Relaxed crystal structures

Li3GaO3 (P-31m), relaxed in r2SCAN:
{"group": "P-31m", "cell": {"a": 5.321, "c": 4.972}, "sites": [["Ga", "2c", "1/3", "2/3", 0], ["O", "6k", 0.3663, 0, 0.2308], ["Li", "6k", 0.3064, 0, 0.6571]]}

Li3GaO3 (C2221), relaxed in r2SCAN:
{"group": "C222_1", "cell": {"a": 4.492, "b": 13.472, "c": 4.431}, "sites": [["Ga", "4b", 0, 0.0833, 0.25], ["Li", "4b", 0, 0.4297, 0.25], ["Li", "4b", 0, 0.2658, 0.25], ["Li", "4b", 0, 0.7515, 0.25], ["O", "4a", 0.7762, 0, 0], ["O", "8c", 0.235, 0.1695, 0.0215]]}

Li3InO3 (R-3), relaxed in r2SCAN:
{"group": "R-3", "cell": {"a": 5.621, "c": 15.407}, "sites": [["In", "6c", 0, 0, 0.3326], ["O", "18f", 0.3747, 0.0055, 0.0851], ["Li", "18f", 0.7043, 0.9826, 0.1202]]}

Li3InO3 (P-31m), relaxed in r2SCAN:
{"group": "P-31m", "cell": {"a": 5.564, "c": 5.225}, "sites": [["In", "2c", "1/3", "2/3", 0], ["O", "6k", 0.3601, 0, 0.2519], ["Li", "6k", 0.3137, 0, 0.6392]]}

Li3SbO3 (R-3), relaxed in r2SCAN:
{"group": "R-3", "cell": {"a": 5.539, "c": 22.41}, "sites": [["Sb", "6c", 0, 0, 0.3934], ["O", "18f", 0.3329, 0.9636, 0.109], ["Li", "18f", 0.7047, 1.0383, 0.1284]]}

Li3BiO3 (R-3), relaxed in r2SCAN:
{"group": "R-3", "cell": {"a": 5.624, "c": 20.343}, "sites": [["Bi", "6c", 0, 0, 0.3786], ["O", "18f", 0.3363, 0.9739, 0.1042], ["Li", "18f", 0.6985, 1.0283, 0.1276]]}
